Relaxed structures from a DFT study of the reaction Zn* + TiF4(g) → [1 Ti in Zn's place, with 2 F adsorbed]* + ZnF2(g) at a top Zn atom (originally bonded to 3 O) on bare wurtzite ZnO(10-10)

They can include metastable forms and reference structures, such as a clean host or a free molecule. Learned potentials proposed many of the starting structures, and made any amorphous part.

A slab (F2O64TiZn63), relaxed in r2SCAN+rVV10 with the first 64 atoms held:
130
Lattice="12.232 0 0 -5.4269 10.9622 0 0 0 30" pbc="T T F"
O 2.527 0.332 6
O 8.643 0.332 6
O 4.228 3.072 6
O 10.344 3.072 6
O -0.187 5.813 6
O 5.929 5.813 6
O 1.514 8.554 6
O 7.63 8.554 6
Zn 0.992 1.289 6.344
Zn 7.108 1.289 6.344
Zn 2.693 4.03 6.344
Zn 8.809 4.03 6.344
Zn -1.722 6.77 6.344
Zn 4.394 6.77 6.344
Zn -0.02 9.511 6.344
Zn 6.096 9.511 6.344
Zn 3.892 1.382 6.815
Zn 10.008 1.382 6.815
Zn -0.522 4.123 6.815
Zn 5.593 4.123 6.815
Zn 1.179 6.863 6.815
Zn 7.295 6.863 6.815
Zn -3.236 9.604 6.815
Zn 2.88 9.604 6.815
O 5.562 0.35 6.964
O 11.678 0.35 6.964
O 1.147 3.091 6.964
O 7.263 3.091 6.964
O 2.848 5.832 6.964
O 8.964 5.832 6.964
O -1.566 8.572 6.964
O 4.55 8.572 6.964
O 3.349 1.715 8.765
O 9.465 1.715 8.765
O -1.066 4.455 8.765
O 5.05 4.455 8.765
O 0.635 7.196 8.765
O 6.751 7.196 8.765
O -3.779 9.936 8.765
O 2.336 9.936 8.765
Zn 6.102 0.01 8.878
Zn 12.218 0.01 8.878
Zn 1.687 2.75 8.878
Zn 7.803 2.75 8.878
Zn 3.389 5.491 8.878
Zn 9.505 5.491 8.878
Zn -1.026 8.231 8.878
Zn 5.09 8.231 8.878
Zn 3.021 0.02 9.675
Zn 9.136 0.02 9.675
Zn 4.722 2.76 9.675
Zn 10.838 2.76 9.675
Zn 0.307 5.501 9.675
Zn 6.423 5.501 9.675
Zn 2.008 8.242 9.675
Zn 8.124 8.242 9.675
O 0.285 1.722 9.758
O 6.401 1.722 9.758
O 1.986 4.463 9.758
O 8.102 4.463 9.758
O -2.428 7.203 9.758
O 3.688 7.203 9.758
O -0.727 9.944 9.758
O 5.389 9.944 9.758
O 7.584 8.581 11.522
O 2.495 0.332 11.578
O 8.598 0.356 11.557
Zn 0.821 1.381 11.638
Zn 6.914 1.399 11.65
O 4.223 3.088 11.601
O 10.316 3.088 11.564
Zn 2.54 4.123 11.637
Zn 8.624 4.111 11.63
O -0.202 5.821 11.565
O 5.907 5.836 11.571
Zn -1.873 6.861 11.611
Zn 4.227 6.87 11.637
O 1.476 8.564 11.563
Zn -0.192 9.626 11.632
Zn 5.913 9.613 11.637
Zn -0.509 4.107 12.438
Zn 1.197 6.852 12.444
Zn 7.325 6.877 12.429
Zn -3.251 9.564 12.444
Zn 2.861 9.615 12.45
O 11.666 0.349 12.544
Zn 3.885 1.366 12.487
Zn 9.994 1.378 12.452
O 1.155 3.082 12.547
Zn 5.614 4.152 12.517
O 8.977 5.824 12.5
O -1.568 8.557 12.516
O 4.524 8.578 12.534
O 5.553 0.34 12.559
O 7.258 3.087 12.554
O 2.855 5.82 12.557
O 6.86 7.354 14.281
O -3.848 9.768 14.332
O 3.343 1.649 14.418
O 9.442 1.73 14.361
O -1.068 4.487 14.362
Zn 9.46 5.457 14.394
O 0.599 7.19 14.367
Zn -1.031 8.274 14.412
O 2.3 9.949 14.363
Zn 6.036 0.022 14.525
Zn 1.699 2.731 14.488
Zn 7.759 2.788 14.518
O 5.137 4.524 14.451
Zn 3.423 5.487 14.5
Zn 5.084 8.238 14.455
Zn 6.775 10.956 14.475
Zn -1.232 2.66 14.96
Zn 4.859 2.697 15.001
Zn 0.521 5.371 14.96
Zn 2.166 8.141 14.965
Zn 3.857 10.885 14.978
O -2.606 7.301 15.121
Zn -2.382 10.819 15.123
Zn 6.598 5.584 15.249
O 0.309 1.691 15.269
O 6.398 1.716 15.309
O 2.054 4.422 15.301
O 8.12 4.487 15.276
O 3.718 7.199 15.279
O -0.767 9.914 15.302
O 5.401 9.923 15.295
Ti 8.15 8.183 15.507
F 7.214 7.013 16.699
F -3.661 9.38 16.83

A slab (F2O64TiZn63), relaxed in r2SCAN+rVV10 with the first 64 atoms held:
130
Lattice="12.232 0 0 -5.4269 10.9622 0 0 0 30" pbc="T T F"
O 2.527 0.332 6
O 8.643 0.332 6
O 4.228 3.072 6
O 10.344 3.072 6
O -0.187 5.813 6
O 5.929 5.813 6
O 1.514 8.554 6
O 7.63 8.554 6
Zn 0.992 1.289 6.344
Zn 7.108 1.289 6.344
Zn 2.693 4.03 6.344
Zn 8.809 4.03 6.344
Zn -1.722 6.77 6.344
Zn 4.394 6.77 6.344
Zn -0.02 9.511 6.344
Zn 6.096 9.511 6.344
Zn 3.892 1.382 6.815
Zn 10.008 1.382 6.815
Zn -0.522 4.123 6.815
Zn 5.593 4.123 6.815
Zn 1.179 6.863 6.815
Zn 7.295 6.863 6.815
Zn -3.236 9.604 6.815
Zn 2.88 9.604 6.815
O 5.562 0.35 6.964
O 11.678 0.35 6.964
O 1.147 3.091 6.964
O 7.263 3.091 6.964
O 2.848 5.832 6.964
O 8.964 5.832 6.964
O -1.566 8.572 6.964
O 4.55 8.572 6.964
O 3.349 1.715 8.765
O 9.465 1.715 8.765
O -1.066 4.455 8.765
O 5.05 4.455 8.765
O 0.635 7.196 8.765
O 6.751 7.196 8.765
O -3.779 9.936 8.765
O 2.336 9.936 8.765
Zn 6.102 0.01 8.878
Zn 12.218 0.01 8.878
Zn 1.687 2.75 8.878
Zn 7.803 2.75 8.878
Zn 3.389 5.491 8.878
Zn 9.505 5.491 8.878
Zn -1.026 8.231 8.878
Zn 5.09 8.231 8.878
Zn 3.021 0.02 9.675
Zn 9.136 0.02 9.675
Zn 4.722 2.76 9.675
Zn 10.838 2.76 9.675
Zn 0.307 5.501 9.675
Zn 6.423 5.501 9.675
Zn 2.008 8.242 9.675
Zn 8.124 8.242 9.675
O 0.285 1.722 9.758
O 6.401 1.722 9.758
O 1.986 4.463 9.758
O 8.102 4.463 9.758
O -2.428 7.203 9.758
O 3.688 7.203 9.758
O -0.727 9.944 9.758
O 5.389 9.944 9.758
O 7.582 8.58 11.52
O 2.495 0.336 11.574
O 8.595 0.358 11.556
Zn 0.821 1.383 11.637
O 4.219 3.075 11.606
O 10.315 3.092 11.564
Zn 2.541 4.117 11.637
Zn 8.623 4.114 11.629
O -0.201 5.818 11.565
O 5.908 5.835 11.574
Zn -1.873 6.857 11.61
Zn 4.228 6.871 11.637
O 1.48 8.565 11.564
Zn -0.185 9.629 11.629
Zn 5.914 9.616 11.636
Zn 6.912 1.404 11.652
Zn -0.506 4.105 12.441
Zn 1.199 6.851 12.441
Zn 7.323 6.881 12.43
Zn -3.243 9.565 12.431
O 11.657 0.356 12.537
Zn 3.877 1.354 12.511
Zn 9.986 1.385 12.452
Zn 5.609 4.145 12.512
O 8.975 5.825 12.504
O -1.563 8.556 12.505
O 4.528 8.578 12.537
Zn 2.864 9.618 12.452
O 5.555 0.342 12.559
O 1.157 3.08 12.553
O 7.261 3.091 12.559
O 2.857 5.817 12.553
O 6.867 7.349 14.294
O -3.864 9.768 14.296
O 3.333 1.619 14.446
O 9.438 1.739 14.364
O -1.07 4.488 14.364
O 5.132 4.515 14.447
Zn 9.46 5.459 14.397
O 0.605 7.188 14.365
Zn -1.019 8.282 14.398
O 2.304 9.952 14.364
Zn 6.035 0.027 14.526
Zn 12.203 0.001 14.46
Zn 1.703 2.721 14.495
Zn 7.756 2.799 14.526
Zn 3.42 5.487 14.495
Zn 5.089 8.246 14.459
Zn -1.233 2.661 14.962
Zn 4.845 2.687 15.005
Zn 0.523 5.369 14.956
Zn 2.171 8.143 14.962
Zn 3.859 10.891 14.979
O -2.602 7.309 15.105
Zn 6.596 5.589 15.212
Zn -2.406 10.792 15.207
O 0.304 1.69 15.274
O 6.396 1.723 15.31
O 2.055 4.418 15.298
O 8.114 4.501 15.293
O 3.724 7.198 15.274
O -0.759 9.913 15.294
O 5.405 9.932 15.295
Ti -4.06 8.212 15.496
F 7.258 7.135 16.736
F -3.508 9.503 16.741
